Relaxed surfaces of Zr2CuGe4 (Cmcm)

Miller indices refer to the conventional cell with roughly a = 3.8 Å, b = 33.6 Å, c = 3.8 Å. A slab's termination, or an adsorbate's site, needn't be the most stable one. Unless it was free, the lattice is the bulk crystal's, which may come from another functional.

A (171) slab (8 Cu, 32 Ge and 16 Zr atoms), relaxed in r2SCAN:
56
Lattice="5.3557 0 0 1.2863 19.2485 0 0 0 22.8329" pbc="T T F"
Ge 2.088 3.269 7.427
Ge 3.43 11.794 7.512
Ge 0.704 6.423 7.819
Ge 3.427 6.432 7.796
Ge 2.004 9.783 7.823
Zr 4.692 9.08 7.915
Ge 4.747 15.01 7.944
Cu 0.727 1.21 7.963
Cu 3.458 1.217 7.964
Zr 4.77 3.836 8.019
Ge 2.016 15.012 7.977
Zr 6.059 17.688 8.096
Ge 3.382 18.477 8.133
Zr 6.09 12.437 8.155
Ge 4.773 1.902 9.922
Zr 2.072 7.786 10.026
Ge 3.422 5.188 10.13
Ge 0.723 10.477 10.087
Ge 0.732 5.192 10.155
Zr 3.392 16.38 10.183
Cu 2.067 19.111 10.244
Cu 4.702 19.108 10.241
Zr 2.09 2.619 10.287
Zr 3.367 11.178 10.347
Ge 2.06 13.786 10.286
Ge 4.733 13.795 10.263
Ge 4.75 8.288 10.434
Ge 6.068 17.044 10.649
Ge 2.101 0.591 12.184
Ge 3.419 9.347 12.399
Ge 0.753 3.85 12.547
Zr 4.802 6.457 12.486
Zr 6.079 15.017 12.546
Zr 4.777 1.255 12.65
Ge 3.436 3.84 12.57
Cu 2.032 17.772 12.589
Cu 4.753 17.776 12.592
Ge 2.091 7.158 12.746
Ge 2.081 12.443 12.678
Ge 4.747 12.447 12.703
Zr 0.741 9.85 12.807
Ge 3.396 15.734 12.911
Zr 2.079 5.198 14.678
Ge 6.073 18.406 14.7
Zr 3.396 19.195 14.737
Zr 3.399 13.799 14.814
Ge 0.797 2.623 14.855
Ge 3.422 2.625 14.889
Zr 3.477 8.555 14.918
Cu 2.087 16.425 14.87
Cu 4.711 16.419 14.869
Ge 0.809 7.852 15.01
Ge 2.109 11.212 15.014
Ge 4.742 11.203 15.037
Ge 4.739 5.841 15.321
Ge 6.081 14.366 15.406

A (171) slab with OH added as an adsorbate (8 Cu, 32 Ge, 1 H, 1 O and 16 Zr atoms), relaxed in r2SCAN with the first 28 atoms held:
58
Lattice="5.3557 0 0 1.2863 19.2485 0 0 0 22.8329" pbc="T T F"
Ge 2.088 3.269 6.177
Ge 3.43 11.794 6.262
Ge 3.427 6.432 6.546
Ge 0.704 6.423 6.569
Ge 2.004 9.783 6.573
Cu 0.727 1.21 6.713
Cu 3.458 1.217 6.714
Zr 4.692 9.08 6.665
Ge 2.016 15.012 6.727
Ge 4.747 15.01 6.694
Zr 4.77 3.836 6.769
Zr 6.059 17.688 6.846
Zr 6.09 12.437 6.905
Ge 3.382 18.477 6.883
Ge 4.773 1.902 8.672
Zr 2.072 7.786 8.776
Ge 0.723 10.477 8.837
Ge 0.732 5.192 8.905
Ge 3.422 5.188 8.88
Zr 3.392 16.38 8.933
Zr 2.09 2.619 9.037
Ge 2.06 13.786 9.036
Ge 4.733 13.795 9.013
Cu 2.067 19.111 8.994
Cu 4.702 19.108 8.991
Zr 3.367 11.178 9.097
Ge 4.75 8.288 9.184
Ge 6.068 17.044 9.399
Ge 2.099 0.573 10.958
Ge 3.419 9.341 11.147
Zr 4.798 6.452 11.237
Ge 0.756 3.854 11.284
Ge 3.433 3.851 11.296
Zr 6.077 14.996 11.29
Cu 2.045 17.775 11.328
Cu 4.737 17.779 11.33
Zr 4.775 1.236 11.438
Ge 2.074 12.437 11.424
Ge 2.089 7.151 11.489
Ge 4.748 12.437 11.453
Zr 0.741 9.842 11.554
Ge 3.394 15.733 11.659
Zr 2.077 5.205 13.43
Ge 6.072 18.357 13.369
Ge 0.795 2.664 13.573
Ge 3.438 2.686 13.598
Zr 3.397 13.779 13.562
Cu 2.076 16.395 13.621
Cu 4.717 16.389 13.62
Zr 3.473 8.541 13.663
Ge 0.806 7.856 13.756
Ge 2.107 11.22 13.757
Ge 4.728 11.198 13.788
Zr 3.394 19.222 13.776
Ge 4.745 5.833 14.082
Ge 6.079 14.378 14.176
O 2.106 0.103 15.685
H 2.103 0.295 16.621

A (171) slab with OH added as an adsorbate (8 Cu, 32 Ge, 1 H, 1 O and 16 Zr atoms), relaxed in r2SCAN with the first 28 atoms held:
58
Lattice="5.3557 0 0 1.2863 19.2485 0 0 0 22.8329" pbc="T T F"
Ge 2.088 3.269 6.177
Ge 3.43 11.794 6.262
Ge 3.427 6.432 6.546
Ge 0.704 6.423 6.569
Ge 2.004 9.783 6.573
Cu 0.727 1.21 6.713
Cu 3.458 1.217 6.714
Zr 4.692 9.08 6.665
Ge 2.016 15.012 6.727
Ge 4.747 15.01 6.694
Zr 4.77 3.836 6.769
Zr 6.059 17.688 6.846
Zr 6.09 12.437 6.905
Ge 3.382 18.477 6.883
Ge 4.773 1.902 8.672
Zr 2.072 7.786 8.776
Ge 0.723 10.477 8.837
Ge 0.732 5.192 8.905
Ge 3.422 5.188 8.88
Zr 3.392 16.38 8.933
Zr 2.09 2.619 9.037
Ge 2.06 13.786 9.036
Ge 4.733 13.795 9.013
Cu 2.067 19.111 8.994
Cu 4.702 19.108 8.991
Zr 3.367 11.178 9.097
Ge 4.75 8.288 9.184
Ge 6.068 17.044 9.399
Ge 2.102 0.581 10.93
Zr 4.781 6.427 11.216
Ge 3.406 9.359 11.157
Zr 4.783 1.257 11.349
Ge 3.417 3.835 11.282
Zr 6.078 15.025 11.307
Cu 2.025 17.774 11.345
Ge 0.737 3.815 11.362
Ge 2.075 12.447 11.427
Cu 4.763 17.788 11.351
Ge 2.105 7.134 11.499
Zr 0.729 9.85 11.519
Ge 4.739 12.452 11.451
Ge 3.399 15.736 11.66
Ge 0.64 7.756 13.527
Ge 6.079 18.429 13.477
Zr 3.394 19.184 13.491
Ge 3.409 2.62 13.593
Zr 2.441 5.337 13.551
Zr 3.392 13.785 13.574
Cu 2.089 16.442 13.618
Cu 4.708 16.437 13.616
Zr 3.357 8.568 13.748
Ge 0.73 2.443 13.764
Ge 5.144 5.067 13.828
Ge 2.078 11.221 13.752
Ge 4.72 11.193 13.771
Ge 6.075 14.416 14.164
O 3.121 6.846 15.071
H 3.908 6.595 15.574

A (171) slab (8 Cu, 32 Ge and 16 Zr atoms), relaxed in HSE06+D4 with the first 28 atoms held:
56
Lattice="5.3557 0 0 1.2863 19.2485 0 0 0 22.8329" pbc="T T F"
Ge 2.088 3.269 6.177
Ge 3.43 11.794 6.262
Ge 3.427 6.432 6.546
Ge 0.704 6.423 6.569
Ge 2.004 9.783 6.573
Cu 0.727 1.21 6.713
Cu 3.458 1.217 6.714
Zr 4.692 9.08 6.665
Ge 2.016 15.012 6.727
Ge 4.747 15.01 6.694
Zr 4.77 3.836 6.769
Zr 6.059 17.688 6.846
Zr 6.09 12.437 6.905
Ge 3.382 18.477 6.883
Ge 4.773 1.902 8.672
Zr 2.072 7.786 8.776
Ge 0.723 10.477 8.837
Ge 0.732 5.192 8.905
Ge 3.422 5.188 8.88
Zr 3.392 16.38 8.933
Zr 2.09 2.619 9.037
Ge 2.06 13.786 9.036
Ge 4.733 13.795 9.013
Cu 2.067 19.111 8.994
Cu 4.702 19.108 8.991
Zr 3.367 11.178 9.097
Ge 4.75 8.288 9.184
Ge 6.068 17.044 9.399
Ge 2.098 0.623 10.933
Ge 3.424 9.358 11.135
Ge 0.745 3.85 11.232
Zr 4.806 6.449 11.203
Ge 3.431 3.815 11.283
Zr 6.083 14.979 11.256
Cu 2.044 17.769 11.322
Cu 4.74 17.763 11.326
Zr 4.771 1.266 11.366
Ge 2.094 7.143 11.448
Ge 2.084 12.436 11.353
Ge 4.741 12.424 11.391
Zr 0.756 9.834 11.539
Ge 3.395 15.685 11.624
Zr 2.069 5.182 13.362
Ge 6.08 18.442 13.433
Ge 0.79 2.634 13.533
Zr 3.404 13.739 13.491
Zr 3.404 19.228 13.465
Ge 3.421 2.615 13.612
Zr 3.465 8.514 13.614
Cu 2.067 16.397 13.593
Cu 4.729 16.399 13.593
Ge 0.801 7.812 13.698
Ge 2.121 11.184 13.68
Ge 4.763 11.181 13.722
Ge 4.737 5.77 14.004
Ge 6.074 14.174 14.04

A (171) slab with OH added as an adsorbate (8 Cu, 32 Ge, 1 H, 1 O and 16 Zr atoms), relaxed in HSE06+D4 with the first 28 atoms held:
58
Lattice="5.3557 0 0 1.2863 19.2485 0 0 0 22.8329" pbc="T T F"
Ge 2.088 3.269 6.177
Ge 3.43 11.794 6.262
Ge 3.427 6.432 6.546
Ge 0.704 6.423 6.569
Ge 2.004 9.783 6.573
Cu 0.727 1.21 6.713
Cu 3.458 1.217 6.714
Zr 4.692 9.08 6.665
Ge 2.016 15.012 6.727
Ge 4.747 15.01 6.694
Zr 4.77 3.836 6.769
Zr 6.059 17.688 6.846
Zr 6.09 12.437 6.905
Ge 3.382 18.477 6.883
Ge 4.773 1.902 8.672
Zr 2.072 7.786 8.776
Ge 0.723 10.477 8.837
Ge 0.732 5.192 8.905
Ge 3.422 5.188 8.88
Zr 3.392 16.38 8.933
Zr 2.09 2.619 9.037
Ge 2.06 13.786 9.036
Ge 4.733 13.795 9.013
Cu 2.067 19.111 8.994
Cu 4.702 19.108 8.991
Zr 3.367 11.178 9.097
Ge 4.75 8.288 9.184
Ge 6.068 17.044 9.399
Ge 2.095 0.614 10.954
Ge 3.423 9.353 11.133
Ge 3.419 3.844 11.233
Ge 0.746 3.857 11.219
Zr 4.803 6.442 11.204
Zr 6.082 14.966 11.244
Cu 2.062 17.771 11.307
Cu 4.72 17.773 11.318
Zr 4.769 1.251 11.431
Ge 2.092 7.147 11.444
Ge 2.075 12.424 11.35
Ge 4.752 12.411 11.389
Zr 0.754 9.83 11.532
Ge 3.394 15.688 11.627
Ge 6.082 18.365 13.347
Zr 2.064 5.185 13.357
Ge 0.787 2.684 13.506
Ge 3.43 2.693 13.529
Zr 3.413 13.721 13.482
Zr 3.461 8.503 13.613
Cu 2.062 16.357 13.598
Cu 4.738 16.361 13.6
Zr 2.109 0.012 13.729
Ge 0.796 7.819 13.702
Ge 2.112 11.183 13.677
Ge 4.762 11.17 13.715
Ge 4.725 5.788 14.007
Ge 6.083 14.19 14.047
O 2.144 0.161 15.626
H 2.18 0.371 16.555
